Relaxed structures from a DFT study of Yb in place of Al at the 180° domain wall on (11-20) in wurtzite AlN

They can include metastable forms and reference structures, such as a clean host or a free molecule. Learned potentials proposed many of the starting structures, and made any amorphous part.

The defect with the wall at one place (Al119N120Yb), relaxed in r2SCAN+rVV10:
240
Lattice="9.9454 0 0 0 10.7515 0 -0.0003 2.6871 23.3518" pbc="T T T"
N 2.795 2.966 0.823
Al 4.71 2.979 0.828
N 7.765 2.969 0.827
Al 9.68 2.98 0.837
N 0.309 4.741 0.821
Al 2.224 4.729 0.825
N 5.28 4.742 0.819
Al 7.194 4.731 0.826
N 2.795 8.342 0.82
N 7.767 8.344 0.821
Al 4.71 8.354 0.825
Al 9.681 8.355 0.828
N 0.31 10.115 0.826
Al 2.224 10.104 0.827
N 5.28 10.117 0.821
Al 7.195 10.106 0.827
Al 4.696 0.272 2.346
Al 9.669 0.273 2.347
Al 2.21 2.059 2.347
Al 7.181 2.06 2.348
Al 4.696 5.649 2.344
Al 9.668 5.649 2.343
N 2.806 5.651 2.348
N 7.778 5.652 2.349
Al 2.21 7.435 2.345
N 5.292 7.433 2.35
Al 7.182 7.436 2.345
N 2.806 0.275 2.351
N 7.778 0.276 2.351
N 0.32 2.057 2.355
N 5.292 2.057 2.352
N 0.32 7.433 2.35
N 2.802 2.958 3.898
Al 4.698 2.959 3.898
N 7.774 2.958 3.899
Al 9.671 2.959 3.898
Al 2.212 4.749 3.894
Al 7.184 4.749 3.895
N 0.315 4.75 3.892
N 5.288 4.75 3.895
N 2.801 8.334 3.897
Al 4.698 8.335 3.897
N 7.774 8.334 3.897
Al 9.671 8.336 3.897
N 0.315 10.126 3.898
Al 2.212 10.124 3.898
N 5.288 10.126 3.898
Al 7.185 10.125 3.898
N 0.32 2.056 5.443
Al 2.209 2.058 5.449
N 5.292 2.057 5.446
Al 7.182 2.06 5.45
Al 4.696 5.649 5.446
Al 9.668 5.649 5.44
N 2.808 5.651 5.44
N 7.778 5.652 5.442
N 0.32 7.433 5.443
Al 2.21 7.435 5.449
N 5.292 7.434 5.445
Al 7.182 7.436 5.448
N 2.806 11.025 5.445
Al 4.696 11.024 5.45
N 7.778 11.027 5.446
Al 9.668 11.024 5.449
N 2.796 2.963 6.974
Al 4.71 2.976 6.97
N 7.766 2.969 6.974
Al 9.681 2.979 6.964
N 0.316 4.738 6.955
Al 2.229 4.726 6.961
N 5.277 4.74 6.971
Al 7.192 4.731 6.964
N 2.795 8.341 6.975
N 7.766 8.344 6.973
Al 4.71 8.354 6.97
Al 9.68 8.356 6.965
N 0.31 10.115 6.971
Al 2.224 10.104 6.969
N 5.28 10.117 6.976
Al 7.194 10.106 6.969
Al 2.896 2.039 8.608
Al 7.869 2.042 8.606
N 9.783 2.047 8.591
N 4.811 2.053 8.606
Al 0.413 5.67 8.576
N 2.327 5.654 8.595
Al 5.379 5.667 8.604
N 7.291 5.658 8.594
Al 2.897 7.417 8.609
N 4.811 7.43 8.605
Al 7.867 7.418 8.605
N 9.783 7.429 8.597
Al 0.409 11.038 8.603
N 2.325 11.027 8.605
Al 5.383 11.041 8.611
N 7.297 11.031 8.604
Al 0.42 2.959 10.111
N 2.312 2.961 10.132
Al 5.396 2.961 10.13
N 7.287 2.964 10.133
Al 2.909 4.746 10.122
N 4.796 4.745 10.129
Al 7.884 4.75 10.113
N 9.772 4.744 10.075
Al 0.423 8.331 10.124
N 2.312 8.334 10.136
Al 5.396 8.335 10.131
N 7.287 8.337 10.132
Al 2.912 10.119 10.129
N 4.8 10.119 10.136
Al 7.881 10.121 10.128
N 9.772 10.11 10.124
N 9.777 2.032 11.644
Al 0.418 5.63 11.62
Al 2.907 2.06 11.681
N 4.801 2.061 11.681
Al 7.882 2.053 11.678
N 2.323 5.639 11.686
Al 5.395 5.653 11.67
N 7.277 5.657 11.657
Al 2.901 7.438 11.691
N 4.796 7.441 11.687
Al 7.881 7.44 11.685
N 9.785 7.437 11.692
Al 0.427 11.019 11.661
N 2.323 11.018 11.682
Al 5.39 11.022 11.685
N 7.284 11.019 11.678
N 9.697 4.631 13.026
Al 0.417 2.912 13.19
Al 5.394 2.937 13.239
N 7.278 2.925 13.238
N 2.322 2.959 13.237
Al 2.965 4.741 13.225
N 4.86 4.743 13.229
Al 7.838 4.718 13.184
N 2.323 8.337 13.248
Al 5.395 8.348 13.228
Al 0.418 8.397 13.225
N 7.279 8.352 13.218
Al 2.906 10.135 13.243
N 4.801 10.135 13.243
Al 7.881 10.139 13.233
N 9.778 10.176 13.22
Al 2.9 2.065 14.799
N 4.796 2.061 14.799
Al 7.881 2.061 14.799
N 9.784 2.083 14.799
Yb 0.35 5.641 14.8
N 2.515 5.645 14.799
Al 5.415 5.646 14.799
N 7.371 5.644 14.799
Al 2.966 7.458 14.799
N 4.861 7.457 14.799
Al 7.838 7.503 14.799
N 9.699 7.682 14.799
Al 0.415 11.034 14.799
N 2.313 11.024 14.799
Al 5.394 11.022 14.799
N 7.295 11.017 14.799
N 2.323 8.337 16.349
Al 0.417 2.912 16.407
Al 5.395 2.937 16.359
N 7.278 2.925 16.36
N 2.322 2.959 16.36
Al 2.966 4.741 16.372
N 4.86 4.743 16.369
Al 7.837 4.718 16.413
Al 5.395 8.348 16.37
Al 0.418 8.397 16.372
N 7.279 8.351 16.38
Al 2.906 10.134 16.355
N 4.801 10.135 16.355
Al 7.881 10.139 16.364
N 9.778 10.177 16.378
N 9.696 4.63 16.572
N 2.323 5.64 17.91
Al 5.394 5.652 17.93
N 7.277 5.657 17.94
Al 2.901 7.438 17.909
N 4.796 7.44 17.91
Al 7.88 7.44 17.915
N 9.785 7.436 17.905
Al 0.426 11.018 17.94
N 2.322 11.019 17.915
Al 5.39 11.021 17.915
N 7.284 11.019 17.919
Al 2.906 12.812 17.918
N 4.8 12.812 17.916
Al 7.881 12.805 17.922
Al 0.418 5.629 17.979
N 9.777 12.783 17.953
Al 0.417 2.957 19.482
N 2.316 2.957 19.468
Al 5.393 2.959 19.463
N 7.291 2.959 19.467
Al 2.906 4.747 19.47
N 4.801 4.749 19.472
N 9.777 4.749 19.525
Al 7.882 4.751 19.48
Al 0.42 8.328 19.469
N 2.317 8.33 19.463
Al 5.394 8.333 19.462
N 7.292 8.331 19.468
Al 2.909 10.121 19.464
N 4.804 10.123 19.465
Al 7.878 10.122 19.466
N 9.776 10.114 19.477
Al 5.395 5.648 21.024
N 2.316 5.651 21.021
N 7.283 5.651 21.026
Al 2.911 7.435 21.019
N 4.8 7.433 21.012
Al 7.881 7.434 21.022
N 9.772 7.431 21.02
Al 0.423 11.02 21.024
N 2.314 11.024 21.012
Al 5.396 11.023 21.017
N 7.286 11.025 21.014
Al 2.91 12.809 21.02
N 4.8 12.808 21.013
Al 7.882 12.81 21.022
N 9.771 12.803 21.026
Al 0.427 5.65 21.052
Al 0.409 2.976 22.546
N 2.325 2.964 22.545
Al 5.382 2.977 22.539
N 7.296 2.966 22.545
Al 2.898 4.726 22.543
N 4.811 4.739 22.547
Al 7.869 4.729 22.547
N 2.325 8.342 22.543
N 7.296 8.344 22.545
Al 0.41 8.355 22.541
Al 5.382 8.354 22.537
Al 2.897 10.104 22.538
N 4.811 10.117 22.542
Al 7.869 10.105 22.54
N 9.783 10.116 22.548
N 9.784 4.738 22.565

The defect with the wall at one place (Al119N120Yb), relaxed in r2SCAN+rVV10:
240
Lattice="9.9454 0 0 0 10.7515 0 -0.0003 2.6871 23.3518" pbc="T T T"
N 2.803 2.967 0.809
Al 4.718 2.978 0.817
N 7.775 2.964 0.811
Al 9.691 2.974 0.809
N 0.317 4.736 0.797
Al 2.231 4.73 0.812
N 5.289 4.741 0.811
Al 7.204 4.727 0.815
N 2.809 8.346 0.799
N 7.773 8.343 0.801
Al 4.721 8.355 0.81
Al 9.687 8.358 0.782
N 0.317 10.117 0.803
Al 2.233 10.106 0.811
N 5.29 10.119 0.811
Al 7.203 10.105 0.815
N 2.813 0.274 2.338
Al 4.704 0.272 2.337
N 7.788 0.271 2.342
Al 9.677 0.267 2.33
N 0.329 2.047 2.33
Al 2.219 2.058 2.334
N 5.3 2.056 2.341
Al 7.188 2.056 2.335
Al 4.704 5.65 2.336
N 7.788 5.65 2.338
Al 9.68 5.648 2.317
N 2.813 5.653 2.339
N 0.328 7.433 2.28
Al 2.216 7.438 2.319
N 5.304 7.434 2.334
Al 7.191 7.434 2.328
N 0.323 4.721 3.85
Al 9.682 8.318 3.826
N 2.816 2.956 3.884
Al 4.71 2.959 3.891
N 7.777 2.955 3.888
Al 9.673 2.956 3.866
Al 2.219 4.742 3.884
N 5.3 4.75 3.887
Al 7.193 4.748 3.888
N 2.823 8.346 3.863
Al 4.705 8.342 3.876
N 7.777 8.328 3.892
N 0.315 10.125 3.898
Al 2.219 10.129 3.891
N 5.304 10.13 3.892
Al 7.199 10.126 3.897
N 0.404 7.32 5.232
N 0.322 2.114 5.425
Al 2.22 2.076 5.439
N 5.299 2.072 5.449
Al 7.194 2.072 5.449
N 2.822 5.614 5.444
Al 4.706 5.626 5.445
N 7.778 5.648 5.443
Al 9.684 5.601 5.396
Al 2.263 7.407 5.39
N 5.24 7.431 5.435
Al 7.135 7.43 5.431
N 2.822 11.04 5.424
Al 4.705 11.036 5.434
Al 9.683 11.086 5.431
N 7.777 11.025 5.454
N 2.805 2.954 7.005
Al 4.706 2.959 7.005
N 7.787 2.961 7.005
Al 9.685 2.971 7.005
Al 2.219 4.749 7.005
N 5.303 4.75 7.005
N 0.316 4.772 7.005
Al 7.2 4.754 7.005
N 2.73 8.333 7.005
Al 4.685 8.334 7.005
N 7.585 8.333 7.005
Yb 9.75 8.331 7.005
N 5.239 10.145 7.005
Al 7.134 10.146 7.005
Al 2.262 10.192 7.005
N 0.402 10.372 7.005
N 0.322 2.114 8.584
Al 2.219 2.076 8.57
N 5.299 2.072 8.561
Al 7.194 2.072 8.56
N 2.822 5.614 8.566
Al 4.705 5.626 8.564
N 7.777 5.648 8.566
Al 9.683 5.601 8.613
Al 2.263 7.407 8.618
N 5.239 7.431 8.575
Al 7.134 7.429 8.577
N 2.821 11.04 8.586
Al 4.705 11.036 8.575
N 7.777 11.025 8.555
Al 9.682 11.087 8.578
N 0.403 7.32 8.777
N 2.816 2.956 10.125
Al 4.71 2.958 10.12
N 7.777 2.956 10.121
Al 9.674 2.955 10.145
Al 2.219 4.742 10.128
N 5.3 4.748 10.122
Al 7.194 4.749 10.124
N 2.822 8.346 10.146
Al 4.705 8.341 10.135
N 7.777 8.329 10.116
N 0.315 10.124 10.111
Al 2.219 10.129 10.12
N 5.303 10.129 10.116
Al 7.199 10.127 10.114
N 0.323 4.72 10.159
Al 9.682 8.317 10.184
N 0.324 2.051 11.682
Al 2.222 2.059 11.671
N 5.295 2.06 11.671
Al 7.191 2.058 11.67
N 2.808 5.648 11.673
Al 4.706 5.647 11.669
N 7.784 5.646 11.674
Al 9.682 5.646 11.687
N 0.322 7.437 11.73
Al 2.218 7.44 11.686
N 5.299 7.438 11.677
Al 7.193 7.436 11.676
N 2.808 11.02 11.674
Al 4.706 11.021 11.668
N 7.783 11.018 11.669
Al 9.68 11.016 11.675
N 2.814 2.962 13.22
Al 4.703 2.96 13.223
N 7.786 2.96 13.218
Al 9.677 2.957 13.23
N 0.328 4.74 13.232
Al 2.217 4.747 13.227
N 5.299 4.745 13.219
Al 7.19 4.746 13.225
N 2.817 8.339 13.232
Al 4.705 8.336 13.23
N 7.783 8.339 13.226
N 0.327 10.12 13.226
Al 2.218 10.122 13.228
N 5.299 10.122 13.218
Al 7.189 10.123 13.224
Al 9.672 8.338 13.257
Al 2.231 2.042 14.745
Al 7.203 2.041 14.744
N 5.289 2.054 14.748
Al 4.717 5.665 14.744
Al 7.201 7.415 14.749
Al 4.717 11.043 14.743
N 7.775 11.03 14.749
Al 9.69 11.043 14.747
N 0.316 2.052 14.754
N 2.803 5.655 14.751
N 7.775 5.653 14.751
Al 9.69 5.664 14.752
N 0.316 7.426 14.771
Al 2.231 7.417 14.753
N 5.289 7.427 14.753
N 2.803 11.032 14.751
Al 0.418 2.979 16.386
N 2.333 2.968 16.379
Al 5.39 2.978 16.383
N 7.304 2.966 16.378
Al 2.905 4.73 16.384
N 4.819 4.741 16.379
Al 7.876 4.728 16.385
N 9.79 4.739 16.383
N 2.334 8.345 16.384
N 7.305 8.342 16.381
Al 0.42 8.355 16.394
Al 5.39 8.354 16.385
Al 2.906 10.106 16.384
N 4.82 10.117 16.377
Al 7.876 10.104 16.383
N 9.79 10.116 16.379
Al 2.918 2.06 17.903
Al 7.89 2.059 17.903
Al 0.431 5.648 17.905
Al 5.404 5.648 17.904
N 7.294 5.65 17.909
N 2.322 5.651 17.908
Al 2.919 7.435 17.906
N 4.808 7.432 17.909
Al 7.89 7.435 17.905
N 9.78 7.432 17.913
Al 0.432 11.025 17.901
N 2.322 11.027 17.906
Al 5.404 11.024 17.902
N 7.294 11.026 17.906
N 4.808 12.809 17.907
N 9.78 12.808 17.908
N 9.785 10.125 19.449
Al 0.429 2.959 19.454
N 2.326 2.958 19.454
Al 5.402 2.959 19.455
N 7.299 2.957 19.455
Al 2.915 4.749 19.456
N 4.812 4.75 19.456
Al 7.888 4.748 19.455
N 9.785 4.749 19.456
Al 0.429 8.335 19.456
N 2.326 8.334 19.457
Al 5.402 8.335 19.456
N 7.298 8.333 19.456
Al 2.915 10.124 19.453
N 4.812 10.126 19.453
Al 7.888 10.124 19.452
Al 0.431 5.648 21.006
Al 5.404 5.647 21.008
N 7.293 5.649 21.003
N 2.322 5.651 21.003
Al 2.918 7.435 21.008
N 4.808 7.432 21.003
Al 7.891 7.434 21.007
N 9.78 7.431 21
Al 0.431 11.024 20.998
N 2.322 11.027 20.999
Al 5.404 11.024 21.004
N 7.292 11.027 20.998
Al 2.918 12.812 21.006
N 4.808 12.809 21.003
Al 7.89 12.81 21.006
N 9.78 12.808 21.001
Al 0.419 2.98 22.523
N 2.333 2.968 22.53
Al 5.39 2.978 22.528
N 7.305 2.965 22.532
Al 2.905 4.73 22.527
N 4.82 4.741 22.534
Al 7.876 4.728 22.527
N 9.79 4.739 22.528
N 2.334 8.345 22.531
N 7.304 8.338 22.532
Al 0.419 8.354 22.521
Al 5.39 8.352 22.528
Al 2.908 10.106 22.522
N 4.823 10.115 22.529
Al 7.87 10.102 22.519
N 9.784 10.113 22.512

The defect with the wall at one place (Al119N120Yb), relaxed in r2SCAN+rVV10:
240
Lattice="9.9454 0 0 0 10.7515 0 -0.0003 2.6871 23.3518" pbc="T T T"
N 2.796 2.966 0.814
Al 4.71 2.978 0.82
N 7.768 2.967 0.815
Al 9.683 2.978 0.819
N 0.31 4.74 0.816
Al 2.224 4.728 0.82
N 5.282 4.74 0.816
Al 7.196 4.729 0.821
N 2.796 8.342 0.816
N 7.768 8.342 0.817
Al 4.711 8.353 0.821
Al 9.682 8.354 0.822
N 0.31 10.115 0.809
Al 2.224 10.104 0.817
N 5.281 10.116 0.813
Al 7.195 10.105 0.818
N 2.808 0.274 2.34
Al 4.697 0.272 2.337
N 7.779 0.275 2.34
Al 9.669 0.273 2.329
N 0.321 2.057 2.342
Al 2.211 2.059 2.338
N 5.293 2.057 2.345
Al 7.183 2.06 2.339
N 2.807 5.649 2.344
Al 4.697 5.647 2.341
N 7.779 5.65 2.345
Al 9.67 5.647 2.339
N 0.321 7.431 2.342
Al 2.211 7.434 2.339
N 5.293 7.431 2.345
Al 7.183 7.434 2.341
N 2.803 2.957 3.891
Al 4.7 2.959 3.893
N 7.775 2.958 3.891
Al 9.672 2.96 3.889
N 0.316 4.749 3.889
Al 2.213 4.747 3.891
N 5.29 4.749 3.893
Al 7.186 4.749 3.893
N 2.803 8.331 3.892
Al 4.7 8.333 3.893
N 7.775 8.332 3.892
Al 9.673 8.333 3.887
N 0.317 10.123 3.873
Al 2.213 10.122 3.885
N 5.29 10.124 3.887
Al 7.186 10.123 3.886
N 0.32 2.055 5.434
Al 2.21 2.056 5.441
N 5.294 2.058 5.443
Al 7.184 2.061 5.444
N 2.809 5.648 5.438
Al 4.698 5.646 5.445
N 7.779 5.649 5.444
Al 9.67 5.645 5.443
N 0.319 7.429 5.432
Al 2.209 7.432 5.442
N 5.295 7.431 5.441
Al 7.185 7.436 5.446
N 2.813 11.027 5.429
Al 4.698 11.024 5.436
N 7.778 11.027 5.431
Al 9.669 11.023 5.417
N 0.331 10.113 6.914
N 2.79 2.957 6.971
Al 4.703 2.973 6.968
N 7.773 2.966 6.97
Al 9.686 2.972 6.961
N 0.319 4.729 6.959
Al 2.232 4.723 6.961
N 5.276 4.736 6.973
Al 7.193 4.727 6.967
N 2.797 8.335 6.969
Al 4.71 8.349 6.965
N 7.767 8.351 6.971
Al 9.683 8.358 6.954
Al 2.239 10.1 6.951
N 5.272 10.115 6.963
Al 7.188 10.111 6.955
Al 0.402 11.027 8.537
Al 2.885 2.04 8.612
Al 7.87 2.049 8.608
N 4.797 2.057 8.609
N 9.792 2.054 8.61
N 2.332 5.646 8.598
Al 0.418 5.658 8.582
Al 5.378 5.664 8.607
N 7.288 5.653 8.598
Al 2.898 7.412 8.604
N 4.807 7.426 8.601
Al 7.873 7.409 8.598
N 9.786 7.396 8.561
N 2.327 11.019 8.601
Al 5.379 11.05 8.593
N 7.275 11.05 8.579
N 9.687 10.002 9.911
Al 0.42 3.022 10.12
N 2.316 2.962 10.146
Al 5.397 2.974 10.122
N 7.274 2.981 10.117
Al 2.909 4.754 10.136
N 4.796 4.755 10.142
Al 7.883 4.762 10.128
N 9.773 4.795 10.118
Al 0.419 8.291 10.08
N 2.317 8.338 10.134
Al 5.397 8.315 10.132
N 7.274 8.306 10.134
Al 2.966 10.113 10.116
N 4.853 10.114 10.127
Al 7.837 10.093 10.073
Al 2.965 2.08 11.696
N 4.859 2.08 11.695
Al 7.837 2.127 11.697
N 9.698 2.305 11.695
N 2.312 5.647 11.694
Al 5.393 5.646 11.697
N 7.294 5.642 11.695
Al 0.414 5.659 11.696
Al 2.899 7.44 11.696
N 4.796 7.437 11.694
Al 7.881 7.437 11.695
N 9.784 7.461 11.692
Yb 0.346 11.014 11.688
N 2.512 11.019 11.693
Al 5.414 11.021 11.696
N 7.369 11.019 11.693
N 2.322 2.961 13.245
Al 2.905 4.758 13.25
Al 0.417 3.021 13.267
Al 5.394 2.971 13.265
N 7.278 2.976 13.276
N 4.8 4.759 13.251
Al 7.88 4.763 13.26
N 9.777 4.801 13.274
Al 0.416 8.289 13.302
N 2.322 8.335 13.256
Al 5.394 8.313 13.254
N 7.277 8.302 13.256
Al 2.964 10.117 13.266
N 4.859 10.118 13.265
Al 7.837 10.095 13.307
N 9.697 10.008 13.464
Al 2.9 2.062 14.804
N 4.796 2.064 14.807
Al 7.88 2.064 14.81
N 9.784 2.06 14.801
Al 0.426 5.642 14.834
N 2.322 5.643 14.811
Al 5.389 5.645 14.81
N 7.283 5.644 14.815
Al 2.906 7.436 14.813
N 4.8 7.436 14.812
Al 7.88 7.429 14.817
N 9.776 7.407 14.848
N 2.322 11.015 14.806
Al 5.394 11.028 14.825
N 7.277 11.033 14.835
Al 0.417 11.005 14.873
Al 0.42 2.951 16.366
N 2.316 2.955 16.358
Al 5.393 2.956 16.359
N 7.291 2.956 16.364
Al 2.908 4.746 16.361
N 4.804 4.746 16.36
Al 7.877 4.746 16.363
N 9.776 4.737 16.372
Al 0.417 8.332 16.378
N 2.315 8.333 16.363
Al 5.393 8.334 16.36
N 7.291 8.335 16.362
Al 2.906 10.124 16.367
N 4.8 10.124 16.366
Al 7.881 10.127 16.376
N 9.777 10.123 16.418
Al 2.908 2.062 17.911
N 4.804 2.061 17.91
Al 0.419 5.641 17.917
N 2.318 5.644 17.91
Al 5.393 5.644 17.91
N 7.29 5.645 17.912
Al 2.906 7.436 17.912
N 4.804 7.436 17.91
Al 7.879 7.436 17.914
N 9.776 7.431 17.924
Al 0.423 11.022 17.943
N 2.32 11.023 17.918
Al 5.391 11.021 17.917
N 7.286 11.022 17.922
Al 7.878 12.812 17.915
N 9.776 12.811 17.917
Al 0.421 2.959 19.463
N 2.318 2.957 19.461
Al 5.394 2.958 19.459
N 7.29 2.958 19.463
Al 2.908 4.748 19.459
N 4.804 4.749 19.461
Al 7.88 4.748 19.46
N 9.777 4.748 19.466
Al 0.42 8.332 19.467
N 2.318 8.332 19.463
Al 5.393 8.332 19.46
N 7.29 8.332 19.464
Al 2.909 10.123 19.464
N 4.804 10.123 19.465
Al 7.879 10.123 19.467
N 9.776 10.122 19.482
Al 0.424 5.647 21.016
N 2.314 5.649 21.009
Al 5.397 5.647 21.013
N 7.286 5.649 21.009
Al 2.911 7.433 21.015
N 4.8 7.432 21.009
Al 7.883 7.433 21.016
N 9.773 7.43 21.014
Al 0.425 11.023 21.025
N 2.315 11.025 21.012
Al 5.397 11.023 21.016
N 7.286 11.026 21.014
Al 2.911 12.81 21.013
N 4.8 12.808 21.008
Al 7.883 12.81 21.015
N 9.773 12.807 21.01
Al 0.411 2.978 22.531
N 2.326 2.966 22.536
Al 5.383 2.977 22.532
N 7.297 2.966 22.538
Al 2.898 4.728 22.532
N 4.812 4.74 22.538
Al 7.869 4.728 22.533
N 9.784 4.739 22.539
N 2.325 8.341 22.539
N 7.297 8.341 22.54
Al 0.41 8.352 22.536
Al 5.383 8.352 22.534
Al 2.898 10.103 22.535
N 4.812 10.115 22.54
Al 7.869 10.103 22.536
N 9.784 10.114 22.544

The defect with the wall at one place (Al119N120Yb), relaxed in r2SCAN+rVV10:
240
Lattice="9.9454 0 0 0 10.7515 0 -0.0003 2.6871 23.3518" pbc="T T T"
N 2.794 2.966 0.815
Al 4.708 2.978 0.82
N 7.766 2.967 0.813
Al 9.681 2.979 0.82
N 0.308 4.74 0.816
Al 2.223 4.728 0.821
N 5.28 4.741 0.815
Al 7.194 4.729 0.82
N 2.794 8.342 0.816
N 7.766 8.343 0.816
Al 4.709 8.354 0.82
Al 9.681 8.354 0.822
N 0.308 10.115 0.81
Al 2.223 10.104 0.818
N 5.279 10.116 0.812
Al 7.194 10.105 0.816
N 2.805 0.275 2.341
Al 4.694 0.273 2.335
N 7.777 0.276 2.337
Al 9.667 0.273 2.33
N 0.318 2.057 2.343
Al 2.208 2.059 2.339
N 5.29 2.057 2.344
Al 7.18 2.06 2.337
N 2.805 5.649 2.345
Al 4.694 5.648 2.339
Al 9.667 5.648 2.338
N 7.777 5.65 2.343
N 0.319 7.431 2.342
Al 2.208 7.434 2.339
N 5.291 7.432 2.344
Al 7.18 7.434 2.339
N 2.799 2.957 3.892
Al 4.697 2.959 3.893
N 7.772 2.959 3.888
Al 9.669 2.959 3.891
N 0.314 4.748 3.888
Al 2.211 4.748 3.894
N 5.286 4.749 3.891
Al 7.183 4.75 3.892
N 2.801 8.332 3.891
Al 4.698 8.333 3.893
N 7.773 8.335 3.89
Al 9.67 8.333 3.89
N 0.315 10.123 3.874
Al 2.212 10.123 3.89
N 5.285 10.124 3.885
Al 7.182 10.125 3.884
N 0.311 2.06 5.438
Al 2.208 2.059 5.439
N 5.285 2.062 5.442
Al 7.183 2.063 5.435
N 2.799 5.643 5.444
Al 4.697 5.646 5.44
N 7.773 5.647 5.439
Al 9.671 5.644 5.435
N 0.312 7.435 5.436
Al 2.209 7.435 5.438
N 5.289 7.436 5.44
Al 7.187 7.438 5.439
N 2.8 11.022 5.438
Al 4.693 11.023 5.431
N 7.772 11.024 5.427
Al 9.67 11.022 5.412
N 0.322 10.125 6.947
N 2.796 2.953 6.995
Al 4.685 2.961 6.993
N 7.778 2.966 6.983
Al 9.668 2.954 6.994
N 0.318 4.734 6.981
Al 2.208 4.74 6.996
N 5.289 4.743 6.989
Al 7.179 4.748 6.989
N 2.807 8.338 6.984
Al 4.694 8.335 6.989
N 7.778 8.342 6.992
Al 9.673 8.339 6.99
Al 2.213 10.124 6.995
N 5.286 10.119 6.974
Al 7.169 10.124 6.971
Al 9.635 11.033 8.446
N 0.303 2.044 8.536
Al 2.227 2.027 8.529
N 5.266 2.068 8.523
Al 7.178 2.063 8.507
N 2.8 5.642 8.522
Al 4.709 5.661 8.517
N 7.763 5.655 8.511
Al 9.679 5.669 8.491
N 0.337 7.402 8.484
Al 2.242 7.408 8.507
N 5.271 7.427 8.517
Al 7.186 7.413 8.511
N 2.817 11.018 8.528
Al 4.737 11.046 8.505
N 7.718 11.051 8.49
N 9.7 9.981 9.948
Al 0.41 3.046 10.144
N 7.284 2.993 10.136
N 9.793 4.8 10.137
Al 0.409 8.296 10.118
N 4.885 10.114 10.138
Al 7.82 10.075 10.1
N 2.331 2.964 10.163
Al 5.385 2.998 10.154
Al 2.896 4.737 10.166
Al 7.877 4.749 10.157
N 4.808 4.756 10.165
N 2.337 8.335 10.153
Al 5.384 8.329 10.165
N 7.28 8.307 10.162
Al 2.973 10.083 10.153
Al 2.97 2.076 11.69
N 4.857 2.077 11.697
Al 7.842 2.127 11.69
N 9.696 2.306 11.695
N 2.312 5.648 11.7
Al 5.4 5.649 11.696
N 7.294 5.646 11.699
Al 0.421 5.659 11.697
Al 2.905 7.434 11.695
N 4.794 7.432 11.701
Al 7.887 7.435 11.695
N 9.783 7.451 11.702
Yb 0.356 11.022 11.68
N 2.516 11.017 11.694
Al 5.425 11.025 11.692
N 7.368 11.025 11.694
N 2.325 2.957 13.244
Al 0.42 3.02 13.269
Al 5.397 2.971 13.268
N 7.28 2.974 13.274
Al 2.909 4.755 13.254
N 4.803 4.759 13.253
Al 7.883 4.761 13.263
N 9.78 4.799 13.276
Al 0.42 8.29 13.305
N 2.325 8.332 13.257
Al 5.398 8.314 13.258
N 7.281 8.302 13.257
Al 2.967 10.114 13.269
N 4.862 10.119 13.263
Al 7.842 10.095 13.306
N 9.702 10.01 13.458
Al 2.902 2.06 14.803
N 4.798 2.063 14.807
Al 7.882 2.064 14.809
N 9.786 2.059 14.8
Al 0.427 5.642 14.835
N 2.324 5.641 14.812
Al 5.391 5.644 14.811
N 7.286 5.643 14.816
Al 2.908 7.434 14.814
N 4.802 7.435 14.813
Al 7.883 7.429 14.818
N 9.778 7.407 14.849
N 2.325 11.014 14.806
Al 5.396 11.027 14.824
N 7.28 11.032 14.834
Al 0.419 11.004 14.87
Al 0.421 2.951 16.366
N 2.317 2.954 16.358
Al 5.394 2.955 16.36
N 7.293 2.955 16.363
Al 2.91 4.745 16.362
N 4.805 4.746 16.361
Al 7.879 4.746 16.363
N 9.777 4.737 16.372
Al 0.418 8.332 16.379
N 2.317 8.332 16.363
Al 5.394 8.334 16.361
N 7.292 8.335 16.363
Al 2.907 10.123 16.367
N 4.802 10.124 16.366
Al 7.883 10.127 16.376
N 9.778 10.123 16.417
Al 2.908 2.061 17.911
N 4.805 2.06 17.91
Al 0.42 5.641 17.918
N 2.318 5.644 17.911
Al 5.394 5.644 17.911
N 7.29 5.645 17.912
Al 2.907 7.435 17.913
N 4.805 7.435 17.911
Al 7.88 7.436 17.915
N 9.776 7.43 17.924
Al 0.424 11.022 17.942
N 2.321 11.022 17.918
Al 5.392 11.02 17.916
N 7.287 11.022 17.922
Al 7.879 12.811 17.914
N 9.777 12.81 17.917
Al 0.421 2.958 19.463
N 2.318 2.957 19.461
Al 5.394 2.958 19.459
N 7.291 2.957 19.463
Al 2.908 4.748 19.46
N 4.804 4.748 19.461
Al 7.88 4.748 19.461
N 9.777 4.747 19.467
Al 0.421 8.332 19.468
N 2.318 8.332 19.463
Al 5.394 8.332 19.46
N 7.29 8.332 19.464
Al 2.909 10.122 19.464
N 4.804 10.123 19.465
Al 7.88 10.123 19.467
N 9.776 10.122 19.481
Al 0.424 5.647 21.017
N 2.314 5.649 21.009
Al 5.396 5.647 21.014
N 7.286 5.649 21.009
Al 2.91 7.433 21.015
N 4.8 7.431 21.009
Al 7.882 7.433 21.016
N 9.772 7.43 21.014
Al 0.424 11.023 21.025
N 2.314 11.025 21.012
Al 5.396 11.023 21.016
N 7.285 11.026 21.014
Al 2.91 12.81 21.013
N 4.8 12.808 21.007
Al 7.883 12.81 21.014
N 9.773 12.807 21.01
Al 0.41 2.978 22.532
N 2.325 2.966 22.537
Al 5.381 2.978 22.531
N 7.296 2.966 22.537
Al 2.896 4.728 22.533
N 4.81 4.74 22.538
Al 7.868 4.728 22.533
N 9.783 4.739 22.54
N 2.325 8.341 22.539
N 7.296 8.341 22.539
Al 0.41 8.353 22.536
Al 5.382 8.353 22.533
Al 2.897 10.103 22.535
N 4.81 10.115 22.539
Al 7.868 10.103 22.536
N 9.783 10.114 22.544
